Relaxed structures from a DFT study of C on Se's site in free-standing monolayer GaSe

They can include metastable forms and reference structures, such as a clean host or a free molecule. Learned potentials proposed many of the starting structures, and made any amorphous part.

A slab (CGa72Se71, charge +1, net moment 1 μB), relaxed in HSE06:
144
Lattice="22.6561 0 0 -11.328 19.6207 0 0 0 21" pbc="T T F"
Se -0.077 2.092 7.808
Se 9.378 18.408 7.89
Se 18.744 2.138 7.995
Se -9.345 18.465 8.02
Se 5.587 18.474 8.044
Se 15.026 2.179 8.128
Se 16.958 5.489 8.126
Se 7.521 15.191 8.143
Se 11.34 15.209 8.122
Se 11.255 2.186 8.246
Se -1.875 5.537 8.214
Se 13.175 5.456 8.215
Se -3.77 8.743 8.215
Se 11.305 8.706 8.243
Se 15.095 8.73 8.214
Se 9.425 11.95 8.211
Se -5.656 11.984 8.22
Se -1.881 11.978 8.245
Se 13.221 11.971 8.204
Se -7.521 15.233 8.192
Se -0.014 15.244 8.229
Se 3.744 15.214 8.188
Se -3.769 15.256 8.227
Se -5.655 18.541 8.221
Se 1.842 18.518 8.185
Se 7.433 2.193 8.34
Se 9.386 5.44 8.295
Se 0.018 8.706 8.255
Se 7.517 8.677 8.299
Se 1.884 11.947 8.268
Se 5.635 11.921 8.252
Se -1.92 18.54 8.252
Se 5.596 5.411 8.368
Se 3.729 8.608 8.362
Se 3.536 2.211 8.608
Se 1.81 5.221 8.621
Ga 20.697 3.205 8.876
Ga 11.281 19.472 8.992
Ga 7.531 19.516 9.105
Ga 16.919 3.287 9.219
Ga 9.43 16.317 9.217
Ga 15.076 6.548 9.343
Ga 18.821 6.56 9.323
Ga 11.323 13.061 9.335
Ga 5.646 16.326 9.28
Ga 13.216 16.337 9.263
Ga 3.76 19.604 9.274
Ga 9.382 3.263 9.443
Ga 13.175 3.269 9.353
Ga 11.303 6.537 9.406
Ga -1.879 9.806 9.401
Ga 9.425 9.796 9.406
Ga 13.204 9.808 9.377
Ga 16.985 9.815 9.376
Ga 7.538 13.045 9.358
Ga -3.776 13.077 9.384
Ga 0.001 13.074 9.401
Ga 3.771 13.062 9.392
Ga 15.105 13.069 9.364
Ga -5.66 16.35 9.367
Ga -1.892 16.347 9.39
Ga 1.881 16.34 9.355
Ga -7.572 19.527 9.393
Ga -3.8 19.609 9.436
Ga -0.017 19.616 9.382
Ga 7.517 6.519 9.48
Ga 0.001 6.592 9.482
Ga 1.876 9.795 9.462
Ga 5.636 9.767 9.453
Ga 1.344 2.939 9.584
Ga 5.58 3.271 9.568
Ga 3.748 6.46 9.585
Ga 0.17 0.342 11.37
C 0.432 2.425 11.404
Ga -1.424 3.253 11.486
Ga 7.636 19.597 11.55
Ga 15.16 0.007 11.73
Ga 17.072 3.302 11.667
Ga -9.464 16.421 11.723
Ga 5.704 16.388 11.737
Ga 9.514 16.472 11.674
Ga 11.358 0.001 11.837
Ga 13.266 3.271 11.81
Ga 15.116 6.54 11.802
Ga 18.884 6.521 11.774
Ga -5.659 9.808 11.834
Ga 13.22 9.821 11.835
Ga -7.561 13.099 11.82
Ga -3.777 13.086 11.839
Ga 3.801 13.109 11.847
Ga 7.585 13.13 11.813
Ga 11.334 13.108 11.791
Ga -5.658 16.356 11.828
Ga -1.876 16.354 11.847
Ga 1.917 16.364 11.811
Ga -7.53 19.548 11.845
Ga 9.461 3.267 11.901
Ga 11.345 6.545 11.862
Ga 0.01 6.631 11.925
Ga 7.575 6.554 11.941
Ga -1.878 9.821 11.862
Ga 1.892 9.833 11.922
Ga 5.68 9.837 11.91
Ga 9.453 9.832 11.863
Ga 0.012 13.095 11.858
Ga -3.768 19.61 11.894
Ga 5.71 3.321 12.01
Ga 3.85 6.557 12.029
Se 19.18 2.227 12.503
Ga 1.798 3.235 12.5
Se 9.622 18.76 12.663
Se -1.832 5.301 12.802
Se 5.779 18.601 12.834
Se -9.57 18.666 12.815
Se 15.233 2.184 12.881
Se 17.029 5.413 12.92
Se -7.597 15.316 12.93
Se 11.327 15.329 12.883
Se 7.631 15.373 12.873
Se 1.962 18.556 12.942
Se 11.391 2.178 12.996
Se 13.256 5.441 12.978
Se -3.759 8.675 12.974
Se 11.346 8.731 13.007
Se 15.115 8.709 12.976
Se -5.67 11.995 12.983
Se -1.889 12.001 13.003
Se 1.91 12.032 13.027
Se 5.701 12.05 13.006
Se 9.46 12.035 12.979
Se 13.21 12.015 12.971
Se -3.777 15.264 12.992
Se 0.03 15.282 12.991
Se 3.834 15.315 12.951
Se -5.658 18.509 13.045
Se -1.854 18.53 13.011
Se 3.809 2.109 13.12
Se 7.586 2.159 13.091
Se 9.478 5.451 13.052
Se -0.011 8.768 13.102
Se 3.785 8.765 13.107
Se 7.577 8.751 13.056
Se 1.869 5.523 13.191
Se 5.716 5.473 13.192

A slab (CGa72Se71), relaxed in HSE06:
144
Lattice="22.6561 0 0 -11.328 19.6207 0 0 0 21" pbc="T T F"
Se 0 2.181 8.051
Se 3.78 2.179 8.164
Se 7.551 2.182 8.177
Se 11.328 2.183 8.185
Se 15.105 2.182 8.176
Se 18.876 2.179 8.163
Se -1.889 5.454 8.162
Se 1.889 5.455 8.164
Se 5.668 5.453 8.162
Se 9.441 5.451 8.187
Se 13.216 5.451 8.187
Se 16.988 5.452 8.162
Se -3.776 8.719 8.177
Se 0 8.731 8.15
Se 3.777 8.719 8.177
Se 7.553 8.721 8.187
Se 11.328 8.72 8.189
Se 15.104 8.721 8.187
Se -5.666 11.989 8.184
Se -1.889 11.992 8.176
Se 1.889 11.992 8.176
Se 5.666 11.989 8.185
Se 9.44 11.99 8.187
Se 13.216 11.99 8.187
Se -7.554 15.261 8.177
Se -3.776 15.259 8.176
Se 0 15.261 8.177
Se 3.776 15.259 8.176
Se 7.554 15.261 8.177
Se 11.328 15.256 8.162
Se -9.438 18.53 8.167
Se -5.656 18.526 8.151
Se -1.887 18.532 8.176
Se 1.886 18.531 8.176
Se 5.655 18.526 8.151
Se 9.438 18.529 8.164
Ga -0.002 0.044 9.278
Ga 11.328 0 9.332
Ga -1.853 3.251 9.275
Ga 1.853 3.251 9.275
Ga 5.66 3.277 9.321
Ga 9.437 3.269 9.337
Ga 13.22 3.269 9.336
Ga 16.996 3.276 9.32
Ga 3.78 6.534 9.321
Ga 7.548 6.538 9.334
Ga 11.328 6.54 9.341
Ga 15.109 6.538 9.334
Ga 18.877 6.533 9.32
Ga -0.001 6.555 9.305
Ga -5.661 9.808 9.336
Ga -1.884 9.809 9.323
Ga 1.884 9.809 9.323
Ga 5.661 9.808 9.337
Ga 9.44 9.811 9.341
Ga 13.217 9.811 9.341
Ga -7.552 13.084 9.336
Ga -3.776 13.081 9.332
Ga 0 13.08 9.329
Ga 3.776 13.081 9.332
Ga 7.553 13.084 9.336
Ga 11.328 13.085 9.334
Ga -5.664 16.355 9.323
Ga -1.888 16.351 9.329
Ga 1.888 16.351 9.329
Ga 5.663 16.355 9.323
Ga 9.448 16.351 9.32
Ga 13.209 16.351 9.321
Ga -7.54 19.614 9.307
Ga -3.78 19.618 9.323
Ga 3.779 19.619 9.323
Ga 7.539 19.613 9.305
Ga 3.774 0.003 11.759
Ga 7.54 0 11.78
Ga 11.328 0.001 11.787
Ga 15.115 0 11.78
Ga 18.882 -0.001 11.757
Ga -0.001 0.241 11.791
Ga -1.678 3.148 11.785
Ga 1.679 3.149 11.785
Ga 5.62 3.275 11.773
Ga 9.427 3.268 11.793
Ga 13.23 3.268 11.793
Ga 17.038 3.274 11.772
Ga 0 6.537 11.756
Ga 3.757 6.499 11.773
Ga 7.541 6.534 11.791
Ga 11.329 6.538 11.797
Ga 15.116 6.534 11.791
Ga 18.899 6.499 11.772
Ga -5.655 9.8 11.793
Ga -1.882 9.8 11.78
Ga 1.883 9.8 11.78
Ga 5.655 9.8 11.793
Ga 9.438 9.811 11.797
Ga 13.218 9.811 11.797
Ga -7.556 13.093 11.793
Ga -3.777 13.08 11.787
Ga 0 13.077 11.785
Ga 3.777 13.08 11.787
Ga 7.556 13.093 11.793
Ga 11.328 13.093 11.791
Ga -5.67 16.361 11.78
Ga -1.891 16.352 11.785
Ga 1.891 16.352 11.785
Ga 5.67 16.36 11.78
Ga 9.466 16.386 11.772
Ga 13.19 16.386 11.773
C 0 2.179 12.15
Se 3.693 2.186 12.876
Se 7.517 2.181 12.928
Se 11.329 2.181 12.939
Se 15.14 2.181 12.928
Se 18.965 2.184 12.874
Se -1.849 5.374 12.873
Se 1.85 5.375 12.874
Se 5.649 5.442 12.943
Se 9.434 5.448 12.945
Se 13.223 5.448 12.944
Se 17.008 5.441 12.942
Se -3.759 8.689 12.927
Se 0 8.704 12.935
Se 3.759 8.69 12.928
Se 7.547 8.716 12.945
Se 11.328 8.72 12.949
Se 15.11 8.716 12.944
Se -5.664 11.99 12.939
Se -1.888 11.983 12.935
Se 1.888 11.983 12.935
Se 5.664 11.99 12.94
Se 9.441 11.997 12.945
Se 13.215 11.997 12.944
Se -7.57 15.29 12.929
Se -3.783 15.264 12.935
Se 0 15.261 12.936
Se 3.783 15.264 12.935
Se 7.57 15.29 12.928
Se 11.328 15.278 12.943
Se -5.678 18.539 12.936
Se -1.895 18.535 12.935
Se 1.894 18.535 12.935
Se 5.677 18.539 12.935
Se -9.485 18.6 12.875
Se 9.485 18.599 12.876

A slab (CGa72Se71, charge -1, net moment 1 μB), relaxed in r2SCAN+rVV10:
144
Lattice="22.5035 0 0 -11.2517 19.4886 0 0 0 21" pbc="T T F"
Se 0.001 2.166 8.087
Se 3.749 2.164 8.127
Se 18.756 2.163 8.13
Se -1.871 5.413 8.13
Se 1.872 5.413 8.131
Se -9.375 18.41 8.132
Se 5.624 18.405 8.15
Se 9.376 18.409 8.128
Se 7.499 2.167 8.164
Se 11.252 2.167 8.167
Se 15.006 2.167 8.164
Se 5.622 5.411 8.16
Se 9.375 5.413 8.169
Se 13.129 5.413 8.168
Se 16.883 5.411 8.159
Se -3.75 8.658 8.165
Se 0.001 8.665 8.15
Se 3.751 8.659 8.164
Se 7.5 8.661 8.169
Se 11.252 8.662 8.172
Se 15.004 8.661 8.169
Se -5.627 11.909 8.168
Se -1.876 11.911 8.161
Se 1.876 11.911 8.161
Se 5.627 11.909 8.168
Se 9.377 11.911 8.169
Se 13.127 11.911 8.169
Se -7.503 15.16 8.163
Se -3.75 15.157 8.16
Se 0 15.158 8.163
Se 3.75 15.157 8.16
Se 7.504 15.16 8.164
Se 11.252 15.163 8.159
Se -5.623 18.405 8.151
Se -1.874 18.406 8.16
Se 1.874 18.406 8.16
Ga -0.002 0.027 9.332
Ga 3.738 0.01 9.302
Ga 7.494 -0.001 9.316
Ga 11.252 -0.001 9.32
Ga 15.01 -0.001 9.315
Ga 18.767 0.008 9.302
Ga -1.852 3.236 9.332
Ga 1.856 3.236 9.332
Ga 5.596 3.235 9.313
Ga 9.37 3.244 9.325
Ga 13.134 3.244 9.324
Ga 16.908 3.236 9.312
Ga -3.724 6.476 9.313
Ga 0 6.482 9.304
Ga 3.726 6.478 9.313
Ga 7.489 6.489 9.323
Ga 11.252 6.493 9.327
Ga 15.015 6.489 9.322
Ga -5.618 9.741 9.325
Ga -1.87 9.739 9.316
Ga 1.87 9.739 9.317
Ga 5.619 9.741 9.326
Ga 9.373 9.746 9.327
Ga 13.13 9.746 9.327
Ga -7.501 13.001 9.325
Ga -3.749 12.993 9.321
Ga 0 12.99 9.32
Ga 3.75 12.993 9.321
Ga 7.501 13.001 9.325
Ga 11.252 13.007 9.323
Ga -5.628 16.248 9.316
Ga -1.877 16.242 9.319
Ga 1.877 16.242 9.319
Ga 5.628 16.248 9.315
Ga -9.38 16.272 9.313
Ga 9.381 16.273 9.313
Ga 3.727 0.017 11.739
Ga 7.488 0 11.747
Ga 15.016 0.001 11.746
Ga 18.778 0.013 11.738
Ga 5.558 3.233 11.745
Ga 16.945 3.234 11.744
Ga -3.704 6.445 11.745
Ga 3.705 6.446 11.745
Ga 0 6.469 11.74
Ga -1.868 9.733 11.747
Ga 1.869 9.733 11.748
Ga -9.397 16.305 11.744
Ga -5.633 16.252 11.747
Ga 5.633 16.253 11.747
Ga 9.398 16.306 11.744
Ga 11.252 -0.001 11.751
Ga -0.001 0.269 11.778
Ga -1.642 3.113 11.778
Ga 1.643 3.113 11.778
Ga 9.361 3.242 11.756
Ga 13.143 3.242 11.755
Ga 7.483 6.486 11.754
Ga 11.252 6.491 11.758
Ga 15.021 6.486 11.753
Ga -5.613 9.734 11.756
Ga 5.613 9.734 11.757
Ga 9.372 9.747 11.758
Ga 13.132 9.747 11.758
Ga -7.504 13.009 11.756
Ga -3.75 12.993 11.752
Ga 0 12.989 11.751
Ga 3.75 12.993 11.752
Ga 7.504 13.009 11.756
Ga 11.252 13.014 11.753
Ga -1.879 16.243 11.751
Ga 1.879 16.243 11.751
C 0 2.165 12.26
Se 3.683 2.166 12.89
Se 7.472 2.167 12.898
Se 11.252 2.166 12.908
Se 15.032 2.167 12.897
Se 18.822 2.165 12.887
Se -1.84 5.353 12.888
Se 1.842 5.354 12.887
Se 5.608 5.403 12.903
Se 9.37 5.411 12.911
Se 13.134 5.411 12.911
Se 16.897 5.403 12.903
Se -3.737 8.636 12.898
Se 3.737 8.636 12.899
Se 0 8.65 12.902
Se 7.496 8.657 12.912
Se 11.252 8.662 12.913
Se 15.008 8.657 12.911
Se -5.626 11.91 12.909
Se -1.876 11.905 12.907
Se 1.876 11.905 12.907
Se 5.626 11.91 12.909
Se 9.378 11.917 12.912
Se 13.126 11.917 12.911
Se -7.517 15.182 12.899
Se -3.755 15.16 12.907
Se 0 15.158 12.907
Se 3.755 15.161 12.907
Se 7.517 15.183 12.897
Se 11.252 15.179 12.903
Se -5.636 18.412 12.9
Se -1.879 18.409 12.907
Se 1.88 18.409 12.906
Se 5.637 18.413 12.9
Se -9.41 18.466 12.885
Se 9.411 18.465 12.889

A slab (CGa72Se71, charge -1, net moment 1 μB), relaxed in HSE06:
144
Lattice="22.6561 0 0 -11.328 19.6207 0 0 0 21" pbc="T T F"
Se 0 2.18 8.075
Se 3.775 2.178 8.125
Se 18.882 2.177 8.125
Se -1.884 5.45 8.125
Se 1.885 5.45 8.126
Se 0 8.724 8.148
Se -9.439 18.534 8.128
Se -5.661 18.529 8.15
Se 5.661 18.529 8.149
Se 9.439 18.534 8.125
Se 7.55 2.182 8.164
Se 11.328 2.182 8.168
Se 15.107 2.182 8.164
Se 5.66 5.448 8.159
Se 9.439 5.45 8.17
Se 16.997 5.448 8.159
Se 13.218 5.45 8.17
Se -3.776 8.718 8.163
Se 3.776 8.718 8.162
Se 7.551 8.72 8.169
Se 11.328 8.721 8.173
Se 15.105 8.72 8.17
Se -5.665 11.99 8.167
Se -1.889 11.992 8.159
Se 1.889 11.992 8.159
Se 5.665 11.99 8.167
Se 9.441 11.992 8.169
Se 13.216 11.992 8.17
Se -7.554 15.262 8.163
Se -3.775 15.26 8.16
Se 0 15.261 8.162
Se 3.775 15.26 8.159
Se 7.555 15.262 8.164
Se 11.328 15.266 8.159
Se -1.887 18.531 8.16
Se 1.886 18.531 8.16
Ga -0.001 0.029 9.32
Ga 3.763 0.009 9.294
Ga 7.545 -0.002 9.309
Ga 11.328 -0.001 9.314
Ga 15.111 -0.002 9.308
Ga 18.894 0.008 9.292
Ga -1.862 3.256 9.319
Ga 1.864 3.256 9.32
Ga 5.634 3.257 9.304
Ga 9.433 3.266 9.319
Ga 13.223 3.266 9.319
Ga 17.023 3.257 9.304
Ga -3.749 6.52 9.304
Ga 0 6.525 9.293
Ga 3.75 6.522 9.304
Ga 7.54 6.533 9.316
Ga 11.328 6.537 9.321
Ga 15.117 6.533 9.316
Ga -5.656 9.807 9.318
Ga -1.882 9.805 9.307
Ga 1.883 9.805 9.307
Ga 5.657 9.807 9.317
Ga 9.437 9.813 9.321
Ga 13.219 9.813 9.321
Ga -7.551 13.089 9.319
Ga -3.774 13.082 9.314
Ga 0 13.079 9.311
Ga 3.775 13.082 9.313
Ga 7.552 13.089 9.318
Ga 11.328 13.096 9.316
Ga -9.443 16.384 9.305
Ga -5.666 16.358 9.308
Ga -1.89 16.352 9.312
Ga 1.89 16.352 9.312
Ga 5.666 16.358 9.308
Ga 9.444 16.384 9.304
Ga 3.751 0.016 11.755
Ga 7.539 0.001 11.764
Ga 11.328 -0.001 11.77
Ga 15.118 0.001 11.764
Ga 18.906 0.014 11.753
Ga -0.001 0.274 11.791
Ga -1.651 3.133 11.788
Ga 1.65 3.133 11.79
Ga 5.596 3.255 11.761
Ga 9.424 3.264 11.774
Ga 13.233 3.264 11.774
Ga 17.061 3.254 11.76
Ga -3.727 6.489 11.76
Ga 0.001 6.511 11.754
Ga 3.728 6.489 11.76
Ga 7.533 6.53 11.771
Ga 11.328 6.535 11.777
Ga 15.124 6.529 11.772
Ga -5.65 9.8 11.774
Ga -1.881 9.799 11.763
Ga 1.882 9.799 11.763
Ga 5.651 9.8 11.773
Ga 9.436 9.813 11.777
Ga 13.221 9.813 11.777
Ga -7.554 13.098 11.774
Ga -3.775 13.081 11.769
Ga 0 13.077 11.768
Ga 3.775 13.081 11.769
Ga 7.555 13.098 11.773
Ga 11.328 13.103 11.772
Ga -9.46 16.418 11.761
Ga -5.671 16.362 11.764
Ga -1.891 16.353 11.768
Ga 1.892 16.353 11.768
Ga 5.671 16.362 11.764
Ga 9.461 16.418 11.761
C 0 2.18 12.263
Se 3.706 2.181 12.897
Se 7.522 2.182 12.908
Se 11.328 2.18 12.92
Se 15.135 2.182 12.908
Se 18.953 2.179 12.894
Se -1.851 5.388 12.894
Se 1.853 5.389 12.894
Se 5.644 5.439 12.912
Se 9.433 5.448 12.923
Se 13.224 5.448 12.923
Se 17.013 5.438 12.912
Se -3.761 8.694 12.907
Se 0 8.707 12.909
Se 3.762 8.695 12.908
Se 7.546 8.716 12.922
Se 11.328 8.721 12.925
Se 15.111 8.716 12.923
Se -5.663 11.991 12.92
Se -1.888 11.986 12.917
Se 1.888 11.986 12.917
Se 5.664 11.991 12.919
Se 9.441 11.998 12.923
Se 13.215 11.998 12.923
Se -7.568 15.286 12.909
Se -3.78 15.263 12.917
Se 0 15.261 12.917
Se 3.78 15.263 12.917
Se 7.568 15.286 12.907
Se 11.328 15.284 12.912
Se -5.675 18.538 12.91
Se -1.892 18.533 12.918
Se 1.893 18.533 12.917
Se 5.676 18.538 12.909
Se -9.476 18.592 12.895
Se 9.475 18.592 12.896

A slab (CGa72Se71, charge -2), relaxed in r2SCAN+rVV10:
144
Lattice="22.5035 0 0 -11.2517 19.4886 0 0 0 21" pbc="T T F"
Se 0.002 2.166 8.141
Se 3.746 2.155 8.105
Se 7.5 2.166 8.142
Se 11.252 2.167 8.146
Se 15.006 2.166 8.142
Se 18.76 2.154 8.107
Se -1.862 5.414 8.107
Se 1.864 5.415 8.106
Se 5.614 5.406 8.145
Se 9.374 5.412 8.148
Se 13.131 5.412 8.148
Se 16.891 5.406 8.144
Se -3.749 8.659 8.142
Se 0 8.665 8.135
Se 3.75 8.661 8.141
Se 7.499 8.66 8.147
Se 15.006 8.659 8.148
Se -5.626 11.909 8.146
Se -1.876 11.912 8.139
Se 1.876 11.912 8.139
Se 5.628 11.91 8.144
Se 9.378 11.914 8.148
Se 13.127 11.914 8.149
Se -7.502 15.16 8.142
Se -3.749 15.157 8.139
Se 0 15.158 8.142
Se 3.75 15.157 8.139
Se 7.503 15.161 8.142
Se 11.252 15.173 8.145
Se -9.37 18.417 8.11
Se -5.623 18.405 8.138
Se -1.873 18.406 8.14
Se 1.873 18.405 8.139
Se 5.623 18.405 8.136
Se 9.369 18.416 8.105
Se 11.252 8.662 8.153
Ga 3.728 0.015 9.296
Ga 7.491 -0.001 9.296
Ga 11.252 -0.002 9.298
Ga 15.012 -0.002 9.296
Ga 18.776 0.012 9.294
Ga 5.581 3.221 9.293
Ga 9.366 3.24 9.303
Ga 13.139 3.24 9.302
Ga 16.925 3.221 9.293
Ga -3.704 6.47 9.293
Ga 0 6.471 9.294
Ga 3.705 6.472 9.293
Ga 7.48 6.484 9.301
Ga 11.252 6.49 9.305
Ga 15.025 6.483 9.301
Ga -5.613 9.739 9.302
Ga -1.868 9.736 9.295
Ga 1.869 9.736 9.295
Ga 5.614 9.74 9.301
Ga 9.371 9.748 9.304
Ga 13.134 9.748 9.305
Ga -7.499 13.006 9.303
Ga -3.749 12.994 9.298
Ga 0 12.989 9.297
Ga 3.749 12.994 9.297
Ga 7.5 13.006 9.301
Ga 11.252 13.019 9.301
Ga -1.878 16.242 9.297
Ga 1.878 16.242 9.297
Ga -9.375 16.293 9.294
Ga -5.63 16.251 9.296
Ga 5.63 16.251 9.295
Ga 9.377 16.295 9.293
Ga -0.003 0.013 9.394
Ga -1.862 3.241 9.392
Ga 1.868 3.245 9.393
Ga 3.716 0.023 11.738
Ga 7.486 0.001 11.727
Ga 11.252 -0.002 11.729
Ga 15.017 0 11.726
Ga 18.789 0.02 11.737
Ga 5.536 3.217 11.726
Ga 9.357 3.239 11.733
Ga 13.147 3.238 11.732
Ga 16.969 3.217 11.726
Ga -3.678 6.434 11.726
Ga 3.679 6.434 11.725
Ga 0.001 6.456 11.737
Ga 7.473 6.48 11.73
Ga 11.252 6.488 11.735
Ga 15.032 6.479 11.73
Ga -5.607 9.732 11.732
Ga -1.867 9.731 11.726
Ga 1.868 9.73 11.726
Ga 5.608 9.733 11.731
Ga 9.37 9.749 11.735
Ga 13.135 9.749 11.735
Ga -7.502 13.015 11.733
Ga -3.749 12.994 11.729
Ga 0 12.988 11.728
Ga 3.75 12.993 11.728
Ga 7.503 13.014 11.732
Ga 11.252 13.026 11.731
Ga -1.879 16.243 11.729
Ga 1.88 16.243 11.729
Ga -9.394 16.333 11.727
Ga -5.634 16.254 11.727
Ga 5.634 16.254 11.726
Ga 9.395 16.335 11.726
Ga -0.002 0.374 11.837
Ga -1.552 3.061 11.834
Ga 1.551 3.06 11.835
C -0.001 2.166 12.541
Se 3.693 2.16 12.895
Se 7.475 2.167 12.875
Se 11.252 2.166 12.884
Se 15.03 2.167 12.874
Se 18.812 2.157 12.893
Se -1.839 5.366 12.892
Se 1.841 5.368 12.892
Se 5.602 5.4 12.872
Se 9.369 5.411 12.886
Se 13.136 5.411 12.886
Se 16.903 5.399 12.873
Se -3.738 8.638 12.874
Se 3.74 8.639 12.873
Se 0 8.662 12.88
Se 7.495 8.657 12.885
Se 11.252 8.662 12.886
Se 15.01 8.656 12.885
Se -5.625 11.91 12.884
Se -1.876 11.908 12.883
Se 1.877 11.908 12.882
Se 5.626 11.91 12.883
Se 9.378 11.919 12.885
Se 13.126 11.919 12.886
Se -7.515 15.18 12.875
Se -3.752 15.158 12.884
Se 0.001 15.158 12.882
Se 3.753 15.158 12.883
Se 7.516 15.18 12.873
Se 11.252 15.186 12.874
Se -5.626 18.406 12.88
Se -1.876 18.408 12.884
Se 1.877 18.408 12.884
Se 5.626 18.406 12.879
Se -9.399 18.46 12.892
Se 9.398 18.459 12.895

A slab (CGa72Se71, charge -2, net moment 2 μB), relaxed in r2SCAN+rVV10:
144
Lattice="22.5035 0 0 -11.2517 19.4886 0 0 0 21" pbc="T T F"
Se 0.001 2.165 8.08
Se 3.748 2.164 8.125
Se 18.757 2.164 8.127
Se -1.872 5.412 8.126
Se 1.873 5.412 8.127
Se 0.001 8.664 8.146
Se -9.377 18.41 8.128
Se -5.624 18.405 8.147
Se 5.624 18.405 8.147
Se 9.377 18.409 8.125
Se 7.499 2.168 8.164
Se 11.253 2.168 8.169
Se 15.006 2.168 8.164
Se 5.622 5.411 8.156
Se 9.375 5.414 8.17
Se 13.129 5.414 8.17
Se 16.882 5.411 8.156
Se -3.75 8.658 8.164
Se 3.751 8.658 8.164
Se 7.501 8.66 8.17
Se 11.252 8.662 8.175
Se 15.004 8.66 8.17
Se -5.627 11.909 8.169
Se -1.876 11.91 8.16
Se 1.877 11.91 8.161
Se 5.628 11.909 8.169
Se 9.378 11.911 8.17
Se 13.127 11.911 8.17
Se -7.504 15.16 8.163
Se -3.75 15.157 8.16
Se 0.001 15.158 8.165
Se 3.752 15.157 8.16
Se 7.505 15.16 8.164
Se 11.253 15.163 8.156
Se -1.874 18.407 8.16
Se 1.875 18.407 8.16
Ga -0.002 0.027 9.328
Ga 3.738 0.008 9.297
Ga 7.493 -0.001 9.314
Ga 11.252 -0.001 9.32
Ga 15.011 -0.001 9.314
Ga 18.766 0.007 9.296
Ga -1.85 3.235 9.326
Ga 1.854 3.235 9.326
Ga 5.597 3.237 9.31
Ga 9.37 3.245 9.327
Ga 13.135 3.245 9.327
Ga 16.908 3.237 9.31
Ga -3.726 6.476 9.31
Ga 0 6.483 9.296
Ga 3.728 6.477 9.311
Ga 7.489 6.489 9.321
Ga 11.252 6.493 9.329
Ga 15.016 6.489 9.322
Ga -5.619 9.74 9.327
Ga -1.869 9.738 9.314
Ga 1.871 9.738 9.315
Ga 5.62 9.74 9.326
Ga 9.374 9.746 9.33
Ga 13.131 9.746 9.329
Ga -7.501 13 9.327
Ga -3.749 12.993 9.32
Ga 0 12.989 9.32
Ga 3.751 12.993 9.32
Ga 7.503 13 9.327
Ga 11.252 13.007 9.322
Ga -5.628 16.248 9.314
Ga -1.877 16.242 9.32
Ga 1.879 16.242 9.32
Ga 5.629 16.248 9.315
Ga -9.381 16.271 9.31
Ga 9.383 16.272 9.31
Ga 3.727 0.016 11.735
Ga 7.487 0.002 11.748
Ga 15.017 0.002 11.748
Ga 18.778 0.014 11.734
Ga 5.559 3.233 11.745
Ga 16.946 3.233 11.744
Ga -3.703 6.445 11.745
Ga 3.705 6.445 11.745
Ga 0 6.468 11.734
Ga -1.869 9.731 11.748
Ga 1.87 9.73 11.749
Ga -9.396 16.306 11.745
Ga -5.635 16.252 11.748
Ga 5.636 16.253 11.748
Ga 9.398 16.306 11.744
Ga 11.252 0 11.754
Ga 0 0.272 11.774
Ga -1.638 3.112 11.773
Ga 1.64 3.111 11.771
Ga 9.36 3.242 11.761
Ga 13.145 3.242 11.761
Ga 7.483 6.485 11.755
Ga 11.252 6.492 11.764
Ga 15.022 6.485 11.755
Ga -5.611 9.733 11.761
Ga 5.612 9.733 11.76
Ga 9.373 9.747 11.764
Ga 13.131 9.746 11.764
Ga -7.503 13.011 11.761
Ga -3.75 12.993 11.754
Ga 0.001 12.988 11.755
Ga 3.751 12.993 11.754
Ga 7.505 13.011 11.76
Ga 11.252 13.014 11.755
Ga -1.878 16.243 11.755
Ga 1.88 16.243 11.755
C 0.001 2.165 12.262
Se 3.678 2.167 12.884
Se 7.469 2.167 12.901
Se 11.253 2.166 12.911
Se 15.036 2.167 12.901
Se 18.827 2.166 12.882
Se -1.838 5.35 12.882
Se 1.84 5.35 12.882
Se 5.606 5.402 12.903
Se 9.369 5.411 12.915
Se 13.136 5.411 12.915
Se 16.899 5.402 12.904
Se -3.735 8.632 12.9
Se 0 8.646 12.901
Se 3.736 8.633 12.901
Se 7.495 8.656 12.914
Se 11.252 8.662 12.92
Se 15.009 8.656 12.915
Se -5.625 11.91 12.911
Se -1.876 11.903 12.908
Se 1.877 11.903 12.908
Se 5.627 11.91 12.911
Se 9.379 11.918 12.915
Se 13.126 11.918 12.914
Se -7.518 15.185 12.901
Se -3.757 15.161 12.908
Se 0.001 15.158 12.91
Se 3.758 15.16 12.908
Se 7.52 15.186 12.9
Se 11.252 15.181 12.904
Se -5.639 18.414 12.9
Se -1.88 18.411 12.908
Se 1.881 18.41 12.908
Se 5.64 18.414 12.9
Se -9.413 18.469 12.882
Se 9.413 18.468 12.884
